Relaxed point defects in SrBiO3 (P21/c)

Each is one defect in a periodic cell, named by the atoms that it adds and removes. Nearby atoms may have rearranged, and its site needn't be the most stable one. Unless it was free, the lattice is the bulk crystal's, which may come from another functional.

One interstitial Bi atom (Bi17O48Sr16, charge +1), loosely relaxed in r2SCAN:
81
Lattice="-11.895 0 0.0002 -5.934 6.1284 8.4952 5.934 6.1284 -8.4952" pbc="T T T"
Bi -4.051 6.974 -7.169
O 0.569 6.326 -6.532
O -6.157 7.041 -6.544
Sr 3.072 5.948 -6.193
Sr -1.867 5.463 -5.966
O -7.215 4.299 -4.769
O -1.691 7.51 -4.606
O -0.969 3.937 -4.372
Bi -5.992 6.253 -4.297
O -7.883 7.387 -4.317
Bi -2.879 3.005 -4.164
Bi -8.995 9.237 -4.114
Bi 0.34 6.115 -4.017
O -4.724 8.053 -3.972
O -3.885 4.808 -3.738
O 2.008 4.812 -3.41
O 1.344 7.913 -3.425
O -8.013 2.626 -2.397
Sr -5.699 3.533 -2.276
O -2.528 9.023 -2.229
Sr -5.833 9.484 -2.184
O -2.363 2.592 -2.123
Sr 0.079 3.371 -2.068
O -6.475 5.928 -2.076
O -0.529 5.918 -2.068
Sr -3.002 6.48 -2.095
O -8.284 9.172 -2.131
Sr -0.073 9.345 -1.97
Sr -8.834 6.63 -1.907
O -4.385 10.952 -0.742
O -4.768 7.868 -0.588
O -5.043 1.952 -0.483
O -4.182 4.919 -0.482
O -10.48 1.894 -0.416
Bi -8.674 3.286 -0.317
O -10.084 5.046 -0.348
O -10.763 7.932 -0.243
O -10.02 11.324 -0.105
Bi -3.073 2.874 -0.015
Bi -11.884 6.154 0
Bi -5.851 6.161 -0.027
Bi -3.042 9.26 0.045
O -2.577 0.703 0.072
Bi -8.859 9.387 0.077
O -1.762 7.291 0.238
O -1.075 4.349 0.336
O -7.577 7.344 0.404
O -1.07 10.364 0.395
O -7.693 1.14 0.486
O -6.967 4.469 0.522
O -6.935 10.438 0.53
Sr -2.857 5.747 1.905
Sr -6.084 2.706 2.045
O -9.394 3.077 2.023
Sr -8.855 5.823 2.025
O -5.2 6.374 1.971
O -11.396 6.189 2.08
Sr -11.832 8.931 2.082
Sr -5.99 8.703 2.18
Sr -11.834 3.406 2.324
O -9.3 9.532 2.297
O -3.711 9.653 2.293
O -3.618 3.118 2.366
O -13.71 7.538 3.4
O -7.268 4.311 3.552
O -7.864 7.331 3.747
O -13.391 4.473 3.841
Bi -8.872 3.058 4.188
Bi -5.996 6.001 4.232
Bi -12.062 6.292 4.24
Bi -14.819 9.19 4.214
O -10.207 4.721 4.363
O -10.638 8.054 4.583
O -4.549 7.961 4.802
O -4.332 4.652 5.015
O -6.939 5.526 6.146
Sr -9.218 6.302 6.095
Sr -14.982 6.376 6.408
O -12.551 5.888 6.469
Bi -6.518 6.174 8.174
Bi -11.831 6.143 8.422

One interstitial Bi atom (Bi17O48Sr16, charge +3), loosely relaxed in r2SCAN:
81
Lattice="-11.895 0 0.0002 -5.934 6.1284 8.4952 5.934 6.1284 -8.4952" pbc="T T T"
O 0.652 6.477 -6.54
Sr 3.03 5.823 -6.414
O -5.411 6.358 -6.297
Sr -3.072 5.16 -5.919
O -1.972 7.427 -5.032
O -7.254 4.317 -4.926
O -7.85 7.376 -4.682
O -1.273 4.114 -4.52
Bi -0.025 6.09 -4.352
Bi -6.085 6.095 -4.216
Bi -8.935 9.203 -4.223
Bi -3.015 9.175 -4.249
O -4.732 7.982 -3.969
O 1.186 8.02 -3.88
O -4.152 4.571 -3.758
O 1.81 4.804 -3.809
O -8.169 2.738 -2.455
Sr -9.227 6.613 -2.311
Sr -5.859 9.498 -2.265
Sr -5.702 3.137 -2.187
O -2.464 8.839 -2.239
O -8.285 8.909 -2.209
Sr -0.051 9.466 -2.168
O -2.277 2.655 -2.12
Sr 0.11 3.381 -2.092
O -0.558 5.966 -2.132
Sr -3.061 6.312 -2.111
O -7.133 5.341 -1.619
O -4.845 7.712 -0.786
O -4.569 1.516 -0.652
O -10.163 5.149 -0.56
O -4.38 10.908 -0.563
Bi -8.408 3.903 -0.546
O -4.409 4.793 -0.523
O -10.822 7.985 -0.426
O -10.719 1.821 -0.312
Bi -0.053 6.175 -0.072
O -10.038 11.281 -0.072
Bi -2.977 2.987 -0.021
Bi -3.097 9.115 -0.046
Bi -8.877 9.193 -0.007
Bi -0.026 12.223 0.035
Bi -5.943 6.147 0.091
O -7.271 1.782 0.161
O -1.134 4.37 0.308
O -1.82 7.267 0.296
O -1.214 10.479 0.308
O -1.652 1.212 0.514
O -7.543 7.469 0.561
O -7.219 10.728 0.738
O -7.097 4.676 1.064
Bi -9.177 1.518 1.209
O -11.477 6.3 2.01
O -5.099 6.544 1.991
Sr -12.01 8.847 1.986
Sr -12.108 2.847 2.12
O -9.563 3.397 2.116
Sr -2.767 5.792 2.054
O -3.487 3.321 2.244
Sr -9 6.029 2.196
Sr -6.07 8.905 2.19
O -3.671 9.497 2.152
Sr -5.928 2.833 2.254
O -9.479 8.964 2.289
O -13.694 7.518 3.56
O -13.148 4.216 3.852
O -7.681 7.284 3.862
O -7.173 4.154 4.048
Bi -2.969 9.2 4.115
Bi -5.827 6.097 4.191
Bi -11.972 6.12 4.262
Bi -8.851 8.931 4.386
O -10.097 4.787 4.634
O -4.642 7.989 4.71
O -10.501 7.727 4.789
O -4.067 4.764 4.863
Sr -8.89 6.213 6.37
Sr -15.023 6.496 6.365
O -12.628 5.851 6.5
O -6.323 5.934 6.463
Bi -11.865 6.132 8.466

One interstitial Bi atom (Bi17O48Sr16, charge +5), loosely relaxed in r2SCAN:
81
Lattice="-11.895 0 0.0002 -5.934 6.1284 8.4952 5.934 6.1284 -8.4952" pbc="T T T"
O 0.688 6.669 -6.553
Sr -2.851 5.904 -6.438
Sr 3.033 5.761 -6.334
O -5.317 6.134 -6.245
O -1.756 7.651 -4.974
O -1.38 4.414 -4.854
O -7.055 4.111 -4.631
O -7.802 7.506 -4.622
Bi -0.016 6.522 -4.512
O 2.08 4.964 -4.076
Bi -5.968 6.058 -4.148
O -4.667 7.95 -3.861
O 1.203 8.138 -3.815
O -4.17 4.773 -3.722
Sr 0.179 4.086 -2.975
O -2.325 2.799 -2.258
Sr -5.869 3.281 -2.273
O -8.328 2.851 -2.177
Sr -9.007 6.449 -2.202
O -2.416 8.908 -2.229
O -0.556 6.27 -2.07
Sr -3.065 6.395 -2.087
O -8.374 8.952 -2.064
Sr -5.882 9.447 -2.108
Sr 0.025 9.381 -2.069
O -6.58 5.869 -1.975
Bi -0.417 2.154 -1.068
O -10.324 4.784 -0.803
O -4.763 1.687 -0.698
O -10.104 10.79 -0.535
O -4.318 4.88 -0.418
O -4.836 7.836 -0.41
O -10.594 7.865 -0.367
O -4.287 11.023 -0.279
O -10.495 1.317 -0.063
Bi -5.949 0.054 -0.047
Bi -8.94 3.145 -0.028
Bi -0.013 6.017 -0.046
Bi -6.009 6.13 0.018
Bi -8.899 9.13 0.009
Bi -3.006 9.073 0.033
Bi -3.203 3.121 0.129
O -1.064 4.147 0.338
Bi -11.74 11.823 0.304
O -7.599 1.261 0.357
O -1.748 7.208 0.433
O -7.223 10.468 0.403
O -1.421 1.167 0.527
O -7.299 4.536 0.541
O -7.702 7.452 0.492
O -1.125 10.26 0.543
O -11.362 6.161 1.977
O -9.521 9.428 2.028
Sr -6.134 3.077 2.129
O -5.451 6.3 2.084
Sr -6.028 8.91 2.05
O -9.507 3.416 2.242
Sr -8.868 5.932 2.227
Sr -2.956 5.936 2.21
Sr -11.934 8.678 2.184
O -3.519 9.266 2.217
Sr -11.905 2.725 2.347
O -3.665 3.467 2.256
O -7.646 7.567 3.69
O -13.134 4.259 3.889
O -13.738 7.38 3.885
O -7.278 4.412 3.953
Bi -8.887 9.219 4.177
Bi -8.947 3.118 4.271
Bi -2.988 3.14 4.272
Bi -11.9 6.061 4.268
Bi -5.925 6.199 4.287
Bi -14.784 9.182 4.26
O -10.543 7.933 4.475
O -10.147 4.768 4.844
O -4.095 4.867 4.768
O -4.685 8.113 4.766
O -12.447 5.843 6.422
Sr -9.081 6.348 6.375
Sr -14.869 6.42 6.411
O -6.464 6.09 6.736

One interstitial Bi atom (Bi17O48Sr16, charge -1), loosely relaxed in r2SCAN:
81
Lattice="-11.895 0 0.0002 -5.934 6.1284 8.4952 5.934 6.1284 -8.4952" pbc="T T T"
O -4.839 6.743 -6.919
Sr 2.993 5.815 -6.414
O 0.685 6.728 -6.441
Sr -2.621 5.959 -6.348
Bi -5.618 5.333 -5.278
O -7.345 7.159 -4.992
O -1.583 7.689 -4.909
O -1.413 4.233 -4.773
O -7.065 3.776 -4.571
Bi 0.021 6.231 -4.31
Bi -3.072 3.06 -4.221
Bi -2.986 9.171 -4.24
O -4.298 7.439 -4.136
O 1.974 4.868 -4.007
O 1.26 7.8 -3.595
O -4.194 4.659 -3.477
Bi -6.301 7.665 -3.266
O -6.763 5.82 -2.357
O -2.305 2.771 -2.259
Sr 0.036 3.438 -2.347
O -2.316 8.712 -2.301
O -8.505 2.82 -2.225
Sr -6.035 3.389 -2.24
Sr 0.083 9.401 -2.193
O -0.628 5.912 -2.083
Sr -9.169 6.341 -2.1
Sr -3.073 6.311 -2.068
O -8.219 8.826 -1.939
Sr -5.925 9.976 -1.546
O -10.902 1.625 -1.046
O -10.318 10.998 -0.789
O -4.863 1.94 -0.552
O -10.324 4.845 -0.591
O -4.633 8.169 -0.465
O -10.823 7.898 -0.356
O -4.177 4.945 -0.347
O -4.203 11.283 -0.241
Bi -2.871 9.265 -0.103
Bi -9.104 3.003 -0.049
Bi -3.002 3.119 -0.03
Bi -0.062 6.084 -0.038
Bi -6.093 6.15 -0.033
Bi -5.923 0.264 0.087
Bi -9.02 9.222 0.051
O -7.379 4.37 0.321
O -1.782 7.33 0.427
O -1.653 1.183 0.451
O -7.646 1.364 0.476
O -1.215 4.415 0.469
O -7.045 10.714 0.566
O -7.793 7.514 0.658
O -12.654 10.788 1.265
Sr -12 2.768 1.984
Sr -6.088 3.057 2.018
Sr -3.187 5.926 1.985
O -11.291 6.163 2.009
O -3.634 3.451 2.107
Sr -8.814 5.814 2.084
Sr -12.112 8.492 2.119
O -3.5 9.334 2.096
O -5.609 6.22 2.2
Sr -6.052 8.838 2.162
O -9.617 3.426 2.306
O -10.011 9.871 2.425
O -7.927 7.466 3.688
O -7.316 4.371 3.782
O -13.931 7.184 3.829
O -12.78 3.941 4.057
Bi -3.062 3.121 4.191
Bi -3.008 9.107 4.166
Bi -11.892 5.934 4.257
Bi -6.092 6.161 4.345
O -4.838 8.127 4.412
O -4.265 4.852 4.685
O -10.639 7.902 4.655
O -10.128 4.619 5.089
Sr -14.966 6.43 6.242
Sr -9.115 6.527 6.403
O -12.482 6.133 6.516
O -6.972 5.449 6.674
Bi -5.924 6.131 8.361

One interstitial Bi atom (Bi17O48Sr16, charge -3), loosely relaxed in r2SCAN:
81
Lattice="-11.895 0 0.0002 -5.934 6.1284 8.4952 5.934 6.1284 -8.4952" pbc="T T T"
Bi -0.017 6.105 -8.457
Sr 3.126 5.873 -6.386
O 0.826 6.591 -6.389
O -5.288 6.338 -6.157
Sr -2.99 5.236 -5.797
O -7.275 4.295 -4.995
O -1.737 7.21 -4.941
O -7.784 7.34 -4.576
O -1.247 4.006 -4.465
Bi 0.076 6.113 -4.373
Bi -3.003 9.163 -4.276
Bi -6.03 6.08 -4.154
O -4.778 7.864 -3.752
O 1.159 7.96 -3.757
O -4.033 4.566 -3.589
O 2.036 4.738 -3.354
O -7.891 2.594 -2.58
Sr -5.843 9.53 -2.257
O -2.139 2.438 -2.153
Sr -9.162 6.768 -2.153
Sr -0.134 9.441 -2.211
Sr -5.609 3.215 -2.065
Sr 0.123 3.448 -2.107
O -0.644 5.94 -2.094
Sr -3.117 6.444 -2.06
O -2.513 8.959 -2.099
O -8.274 9.068 -2.12
O -7.066 5.423 -1.72
Bi -8.497 3.894 -0.776
O -4.977 7.81 -0.721
O -4.502 1.581 -0.584
O -10.339 1.981 -0.63
O -4.349 10.883 -0.59
O -4.437 4.912 -0.507
O -10.09 5.429 -0.361
O -11.076 8.115 -0.413
O -9.82 11.312 -0.225
Bi -0.097 6.213 -0.068
Bi -2.902 2.974 -0.036
Bi -3.141 9.144 0.049
Bi -0.05 12.193 -0.034
O -7.372 2.055 0.098
Bi -6.011 6.164 0.075
Bi -8.887 9.319 0.059
O -0.906 4.284 0.341
O -1.962 7.123 0.255
O -1.314 10.464 0.401
O -7.628 7.414 0.538
O -1.685 1.368 0.68
O -7.178 4.633 0.919
O -7.273 10.466 0.943
Bi -9.186 1.48 1.043
O -9.662 3.349 1.875
Sr -2.845 5.739 2.04
O -11.506 6.406 1.99
O -5.154 6.478 1.986
Sr -12.043 8.86 1.978
Sr -5.955 2.849 2.144
Sr -9.078 5.881 2.058
Sr -12.074 2.784 2.183
O -3.547 3.325 2.168
Sr -6.115 8.782 2.258
O -3.874 9.734 2.325
O -9.605 9.07 2.385
O -13.821 7.545 3.395
O -13.157 4.299 3.733
O -7.823 7.195 3.741
O -6.977 4.176 3.941
Bi -5.923 6.055 4.243
Bi -2.953 9.238 4.154
Bi -2.985 3.102 4.256
Bi -12.005 6.151 4.26
Bi -8.855 8.897 4.41
O -10.209 4.859 4.567
O -4.092 4.856 4.746
O -4.615 8.057 4.75
O -10.548 7.781 4.882
O -12.625 5.788 6.345
Sr -9.021 6.178 6.34
Sr -14.958 6.505 6.261
O -6.555 5.771 6.364

One interstitial Bi atom (Bi17O48Sr16, charge +2, atomic moments summing to 0.9 μB), loosely relaxed in r2SCAN:
81
Lattice="-11.895 0 0.0002 -5.934 6.1284 8.4952 5.934 6.1284 -8.4952" pbc="T T T"
O 0.637 6.463 -6.527
Sr 3.031 5.843 -6.403
O -5.36 6.352 -6.204
Sr -3.024 5.189 -5.895
O -7.255 4.334 -4.936
O -1.945 7.403 -4.941
O -7.836 7.388 -4.66
O -1.253 4.1 -4.514
Bi -0.016 6.085 -4.325
Bi -3.019 9.17 -4.261
Bi -6.058 6.1 -4.197
O -4.726 7.997 -3.923
O 1.196 8.014 -3.869
O 1.833 4.806 -3.755
O -4.125 4.56 -3.728
O -8.13 2.719 -2.469
Sr -9.201 6.638 -2.279
Sr -5.863 9.516 -2.264
Sr -5.681 3.159 -2.179
O -8.293 8.946 -2.209
O -2.482 8.878 -2.232
Sr -0.073 9.461 -2.181
O -2.242 2.603 -2.119
Sr 0.13 3.381 -2.096
O -0.587 5.957 -2.124
Sr -3.09 6.349 -2.115
O -7.167 5.318 -1.614
O -4.907 7.713 -0.834
O -4.582 1.529 -0.626
O -4.435 4.817 -0.555
O -10.161 5.175 -0.552
O -4.373 10.92 -0.562
Bi -8.43 3.88 -0.549
O -10.593 1.91 -0.385
O -10.849 8.002 -0.432
Bi -0.058 6.185 -0.071
O -9.933 11.276 -0.091
Bi -2.967 2.983 -0.024
Bi -3.112 9.111 -0.031
Bi -8.886 9.231 -0.01
Bi -0.052 12.193 0.002
Bi -5.957 6.144 0.081
O -7.298 1.75 0.162
O -1.112 4.368 0.333
O -1.842 7.248 0.285
O -1.281 10.392 0.285
O -7.568 7.445 0.545
O -1.701 1.288 0.578
O -7.182 10.67 0.731
O -7.098 4.657 1.061
Bi -9.224 1.474 1.177
Sr -2.78 5.787 2.05
O -11.464 6.323 2.008
O -5.08 6.567 1.951
Sr -12.015 8.862 1.975
Sr -12.109 2.819 2.134
O -9.57 3.369 2.117
Sr -5.957 2.81 2.242
O -3.513 3.322 2.24
Sr -8.994 5.998 2.179
Sr -6.067 8.88 2.189
O -3.687 9.53 2.174
O -9.484 8.994 2.306
O -13.686 7.533 3.528
O -13.156 4.23 3.83
O -7.68 7.289 3.821
O -7.183 4.143 4.014
Bi -2.962 9.208 4.122
Bi -11.966 6.127 4.249
Bi -5.84 6.084 4.184
Bi -14.873 3.084 4.266
Bi -8.844 8.926 4.399
O -10.099 4.79 4.624
O -4.632 7.98 4.704
O -10.491 7.719 4.814
O -4.068 4.771 4.852
O -6.363 5.908 6.37
Sr -8.903 6.2 6.365
Sr -15.017 6.5 6.362
O -12.618 5.852 6.496
Bi -11.872 6.124 8.473

One interstitial O atom (Bi16O49Sr16, charge +2), loosely relaxed in r2SCAN:
81
Lattice="-11.895 0 0.0002 -5.934 6.1284 8.4952 5.934 6.1284 -8.4952" pbc="T T T"
Sr 2.972 5.87 -6.672
O -5.408 6.338 -6.466
O 0.536 6.346 -6.476
Sr -2.911 5.861 -6.371
O -7.868 7.757 -5.148
O -1.273 4.308 -4.721
O -1.839 7.42 -4.669
O -6.958 4.024 -4.495
O -8.216 6.54 -4.445
Bi -2.989 9.186 -4.253
Bi -8.87 3.109 -4.18
Bi -5.949 6.017 -4.244
Bi 0.041 6.129 -4.219
O -4.71 8.024 -3.881
O 1.165 8.163 -3.908
O -4.127 4.797 -3.799
O 1.77 4.703 -3.578
O -8.323 8.902 -2.301
O -8.277 2.834 -2.155
O -2.465 2.871 -2.236
Sr -3.046 6.43 -2.182
O -2.438 9.011 -2.183
Sr -5.885 9.49 -2.168
Sr -5.817 3.34 -2.14
Sr 0.039 3.31 -2.113
Sr 0.022 9.553 -2.1
O -6.532 5.838 -2.014
O -0.606 5.851 -2.015
Sr -8.979 6.4 -2.014
O -4.195 4.992 -0.48
O -4.811 7.896 -0.549
O -10.17 11.083 -0.46
O -4.782 1.739 -0.446
O -10.718 1.807 -0.414
O -10.764 7.885 -0.43
O -4.217 11.093 -0.444
O -10.158 4.961 -0.264
Bi -11.873 0.029 -0.028
Bi -5.946 0.021 -0.029
Bi -8.866 3.1 0.008
Bi -2.99 3.143 0.025
Bi -5.924 6.145 -0.004
Bi -0.016 6.132 0.004
Bi -8.917 9.202 -0.027
Bi -2.99 9.178 -0.031
O -1.689 1.236 0.298
O -7.068 10.506 0.345
O -7.697 1.169 0.361
O -7.677 7.306 0.391
O -1.686 7.372 0.441
O -1.144 10.525 0.38
O -1.154 4.41 0.509
O -7.044 4.407 0.567
O -5.296 6.51 1.99
Sr -11.873 2.798 2.078
Sr -8.834 5.847 2.119
Sr -2.884 5.942 2.111
Sr -11.97 8.927 2.05
Sr -5.969 8.977 2.102
Sr -6.034 2.763 2.206
O -9.437 3.291 2.189
O -3.646 3.537 2.212
O -11.338 6.379 2.162
O -9.516 9.448 2.176
O -3.431 9.439 2.26
O -7.735 7.502 3.731
O -13.078 4.365 3.816
O -7.245 4.307 3.894
O -13.629 7.353 3.871
Bi -3.06 3.24 4.246
Bi -11.882 6.15 4.237
Bi -5.917 6.193 4.227
Bi -8.901 9.202 4.205
O -10.166 4.908 4.652
O -10.625 7.868 4.696
O -4.613 7.975 4.706
O -4.087 4.965 4.785
O -12.433 5.925 6.322
O -6.495 5.969 6.422
Sr -14.92 6.498 6.42
Sr -8.957 6.462 6.362

One interstitial O atom (Bi16O49Sr16, charge +4), loosely relaxed in r2SCAN:
81
Lattice="-11.895 0 0.0002 -5.934 6.1284 8.4952 5.934 6.1284 -8.4952" pbc="T T T"
Sr 2.94 5.886 -6.658
O 0.472 6.316 -6.451
Sr -2.873 5.855 -6.367
O -5.409 6.338 -6.448
O -7.909 7.79 -5.218
O -1.241 4.297 -4.681
O -1.792 7.452 -4.687
O -6.936 4.042 -4.47
O -8.081 6.575 -4.471
Bi -2.945 3.074 -4.254
Bi -8.858 3.11 -4.217
Bi -5.885 6.015 -4.245
Bi 0.024 6.139 -4.228
O -4.748 8.013 -3.918
O 1.187 8.096 -3.913
O -4.082 4.817 -3.791
O 1.729 4.711 -3.698
O -8.396 8.978 -2.273
O -2.474 2.887 -2.204
O -2.461 9.006 -2.18
O -8.386 2.876 -2.126
Sr -5.859 3.325 -2.122
Sr 0.042 3.321 -2.131
Sr -8.987 6.394 -2.063
Sr -3.015 6.408 -2.123
Sr -5.893 9.464 -2.131
Sr 0.036 9.508 -2.081
O -6.474 5.902 -2.044
O -0.554 5.882 -2.027
O -10.177 11.065 -0.458
O -10.71 1.814 -0.409
O -4.798 1.753 -0.397
O -4.189 5.004 -0.4
O -10.744 7.871 -0.418
O -4.799 7.9 -0.382
O -4.219 11.09 -0.414
O -10.131 4.957 -0.286
Bi -11.866 0.03 -0.02
Bi -8.892 3.09 -0.004
Bi -2.983 3.137 0.046
Bi -11.894 6.128 0.017
Bi -5.947 6.134 0.003
Bi -8.906 9.2 -0.027
Bi -2.96 9.192 -0.015
O -1.715 1.194 0.222
O -7.719 1.175 0.335
O -1.136 10.519 0.336
O -7.674 7.328 0.384
O -1.685 7.362 0.429
O -7.079 10.5 0.354
O -7.091 4.38 0.462
O -1.133 4.4 0.494
Sr -11.845 2.837 2.122
Sr -8.836 5.871 2.114
Sr -2.917 5.97 2.106
O -11.337 6.383 2.144
O -5.423 6.411 2.143
Sr -11.929 8.936 2.053
Sr -5.957 8.981 2.104
Sr -6.049 2.777 2.157
O -9.347 3.282 2.153
O -3.659 3.55 2.191
O -9.421 9.377 2.188
O -3.402 9.406 2.203
O -13.134 4.403 3.827
O -7.671 7.416 3.827
O -7.161 4.424 3.872
O -13.641 7.344 3.926
Bi -8.921 3.068 4.249
Bi -3.09 3.252 4.223
Bi -11.885 6.151 4.246
Bi -5.949 6.186 4.244
O -10.181 4.907 4.618
O -4.712 7.899 4.639
O -4.216 4.996 4.734
O -10.612 7.876 4.68
O -6.468 5.977 6.331
O -12.424 5.915 6.352
Sr -14.907 6.477 6.398
Sr -8.974 6.458 6.381
Bi -11.896 6.144 8.462

One interstitial O atom (Bi16O49Sr16, charge -2), loosely relaxed in r2SCAN:
81
Lattice="-11.895 0 0.0002 -5.934 6.1284 8.4952 5.934 6.1284 -8.4952" pbc="T T T"
Bi -5.954 6.128 -8.466
O 0.519 6.493 -6.511
Sr 2.982 5.91 -6.426
O -5.352 6.316 -6.402
Sr -2.947 5.851 -6.119
O -7.185 4.223 -4.707
O -1.248 4.265 -4.724
O -7.773 7.404 -4.728
O -1.773 7.474 -4.602
Bi -8.913 3.075 -4.234
Bi -5.988 6.091 -4.175
Bi 0.05 6.109 -4.23
Bi -8.872 9.172 -4.249
Bi -3.008 9.178 -4.193
O 1.281 8.008 -3.78
O -4.031 4.822 -3.697
O -4.675 7.952 -3.715
O 1.901 4.82 -3.616
O -8.246 2.689 -2.262
O -2.213 2.742 -2.259
O -8.253 8.967 -2.231
Sr -5.796 3.257 -2.085
O -0.594 5.908 -2.083
O -2.437 9.045 -2.135
Sr 0.047 9.496 -2.122
Sr 0.198 3.403 -1.993
Sr -9.003 6.465 -1.994
Sr -3.043 6.47 -2.015
Sr -5.834 9.59 -2.026
O -6.633 5.739 -1.942
O -4.358 1.411 -0.822
O -10.368 10.91 -0.559
O -4.832 7.849 -0.491
O -10.756 7.907 -0.451
O -4.26 11.025 -0.475
O -10.788 1.745 -0.409
O -4.275 4.919 -0.383
O -10.168 4.971 -0.362
Bi -2.956 2.943 -0.09
Bi -6.046 0.199 -0.043
Bi -11.872 6.136 -0.019
Bi -8.851 9.305 0.017
O -6.472 2.334 0.102
Bi -8.62 2.812 0.066
Bi -5.979 6.129 0.067
Bi -3.055 9.258 0.06
O -8.253 0.578 0.245
O -1.731 7.276 0.335
O -1.101 4.351 0.385
O -6.893 10.422 0.351
O -7.664 7.391 0.466
O -1.235 10.581 0.536
O -1.635 1.252 0.553
O -7.191 4.651 0.874
Sr -11.911 2.754 2.044
Sr -2.839 5.73 2.011
O -11.357 6.398 2.043
Sr -8.939 5.809 2.095
O -5.207 6.465 2.055
Sr -11.94 8.918 2.068
Sr -6.046 8.906 2.094
O -9.433 3.161 2.249
O -3.491 3.211 2.202
O -9.5 9.498 2.221
O -3.682 9.596 2.301
Sr -5.927 2.954 2.364
O -13.781 7.478 3.58
O -13.133 4.26 3.721
O -7.781 7.428 3.688
O -7.256 4.317 4.011
Bi -11.964 6.168 4.231
Bi -5.915 6.198 4.236
Bi -8.868 9.183 4.26
O -10.154 4.788 4.647
O -10.614 8.021 4.586
O -4.123 4.757 4.667
O -4.681 8.04 4.75
Sr -8.917 6.241 6.249
O -12.546 5.946 6.422
Sr -15.037 6.367 6.395
O -6.503 5.915 6.475

One interstitial O atom (Bi16O49Sr16, charge -4), loosely relaxed in r2SCAN:
81
Lattice="-11.895 0 0.0002 -5.934 6.1284 8.4952 5.934 6.1284 -8.4952" pbc="T T T"
Bi -0.02 6.106 -8.451
O -5.226 6.526 -6.558
Sr 3.06 5.758 -6.473
Sr -2.884 5.736 -6.428
O 0.637 6.391 -6.406
O -7.778 7.273 -4.831
O -1.89 7.411 -4.832
O -1.239 4.133 -4.713
O -7.166 4.22 -4.703
Bi -5.925 6.156 -4.341
Bi -3.023 3.081 -4.232
Bi -0.041 6.145 -4.248
Bi -2.97 9.176 -4.24
O 1.813 4.803 -3.893
O -3.98 4.942 -3.873
O -4.703 8.007 -3.77
O 1.144 7.875 -3.656
Sr -0.031 3.197 -2.376
Sr -8.956 6.426 -2.359
O -2.225 8.771 -2.256
O -8.437 2.94 -2.217
O -2.442 2.927 -2.2
Sr -5.97 3.388 -2.057
O -6.55 5.941 -2.08
Sr -2.996 6.356 -2.113
O -8.271 8.824 -2.079
Sr 0.139 9.448 -2.064
Sr -5.903 9.45 -2.084
O -0.552 5.743 -1.963
O -10.682 1.456 -0.943
O -4.31 4.876 -0.625
O -4.71 7.801 -0.523
O -4.886 1.772 -0.432
O -10.18 10.983 -0.444
O -10.92 7.93 -0.312
O -4.191 11.129 -0.329
O -9.582 5.511 -0.248
O -11.391 3.768 -0.081
Bi -9.247 3.312 -0.046
Bi -5.95 6.114 -0.019
Bi -8.941 9.061 0.003
Bi -2.861 9.121 -0.046
Bi -3.036 3.203 0.113
Bi -11.789 5.912 0.056
O -7.675 1.111 0.405
O -1.669 1.184 0.386
O -7.045 4.363 0.401
O -1.677 7.362 0.54
O -7.04 10.458 0.513
O -7.473 7.445 0.628
O -1.079 10.501 0.558
O -1.596 4.713 0.865
Sr -6.17 2.711 1.987
O -5.363 6.326 2.017
Sr -12.047 2.849 2.112
O -3.852 3.46 2.117
Sr -8.733 5.86 2.131
O -11.222 6.274 2.092
Sr -11.973 8.757 2.093
O -3.48 9.345 2.144
Sr -5.961 8.844 2.156
O -9.586 3.423 2.26
Sr -2.977 5.985 2.302
O -9.584 9.389 2.256
O -7.169 4.213 3.746
O -12.946 4.256 3.935
O -13.658 7.405 3.919
O -7.873 7.41 3.906
Bi -3.009 3.071 4.222
Bi -14.834 9.184 4.215
Bi -5.96 6.049 4.318
Bi -11.792 6.057 4.294
O -4.688 7.997 4.441
O -10.685 8.116 4.785
O -9.951 4.81 4.904
O -4.157 4.96 4.867
Sr -14.819 6.433 6.428
O -6.725 5.722 6.467
O -12.425 5.805 6.493
Sr -9.048 6.568 6.482
Bi -5.905 6.114 8.438

Sr in place of one Bi atom (Bi15O48Sr17, charge -3), relaxed in r2SCAN:
80
Lattice="-11.895 0 0.0002 -5.934 6.1284 8.4952 5.934 6.1284 -8.4952" pbc="T T T"
O -5.286 6.438 -6.543
O 0.649 6.407 -6.484
Sr -2.905 5.79 -6.386
Sr 3.034 5.79 -6.369
O -7.247 4.175 -4.754
O -1.256 4.245 -4.758
O -7.9 7.46 -4.783
O -1.869 7.455 -4.783
Bi -2.971 3.073 -4.23
Sr -5.958 6.125 -4.247
Bi -0.049 6.122 -4.236
O 1.832 4.816 -3.771
O 1.211 8.035 -3.792
O -4.673 8.09 -3.751
O -4.03 4.789 -3.688
O -8.274 2.787 -2.221
O -2.293 2.784 -2.224
O -0.732 5.82 -2.176
O -8.278 8.946 -2.223
O -2.32 8.933 -2.222
Sr -5.861 3.402 -2.115
Sr 0.103 3.415 -2.115
Sr -9.015 6.451 -2.142
Sr -3.081 6.464 -2.119
Sr 0.083 9.536 -2.114
Sr -5.863 9.552 -2.095
O -6.633 5.831 -1.953
O -10.772 1.759 -0.566
O -10.049 4.872 -0.552
O -4.902 1.796 -0.488
O -4.864 7.922 -0.46
O -10.712 8.034 -0.528
O -10.143 11.113 -0.464
O -4.213 4.972 -0.427
O -4.219 11.137 -0.444
Bi -11.878 0.017 -0.006
Bi -5.951 0.012 0.014
Bi -8.919 3.085 -0.008
Bi -2.956 3.071 0.027
Bi -5.967 6.123 0.014
Bi -0.002 6.122 0.003
Bi -8.941 9.196 -0.012
Bi -2.984 9.175 0.018
O -1.756 1.133 0.429
O -7.681 1.136 0.488
O -7.68 7.318 0.486
O -1.848 7.392 0.545
O -7.013 10.492 0.511
O -1.095 10.494 0.468
O -1.184 4.217 0.576
O -7.067 4.354 0.554
Sr -6.045 2.716 2.128
Sr -8.838 5.821 2.141
Sr -2.883 5.804 2.122
O -5.307 6.394 2.06
Sr -11.989 8.853 2.084
Sr -6.04 8.87 2.1
Sr -11.985 2.724 2.175
O -3.654 3.347 2.226
O -9.579 3.376 2.242
O -11.185 6.453 2.184
O -3.636 9.444 2.218
O -9.574 9.455 2.246
O -7.775 7.455 3.724
O -13.163 4.244 3.8
O -7.189 4.253 3.795
O -13.787 7.397 3.778
Bi -2.986 3.062 4.243
Bi -2.966 9.183 4.241
Bi -8.921 3.084 4.26
Bi -5.941 6.14 4.25
Bi -11.853 6.151 4.25
O -4.699 8.016 4.708
O -4.102 4.827 4.766
O -9.984 4.865 4.79
O -10.601 8.006 4.788
Sr -14.919 6.459 6.367
Sr -8.994 6.479 6.425
O -12.528 5.867 6.508
O -6.567 5.876 6.465
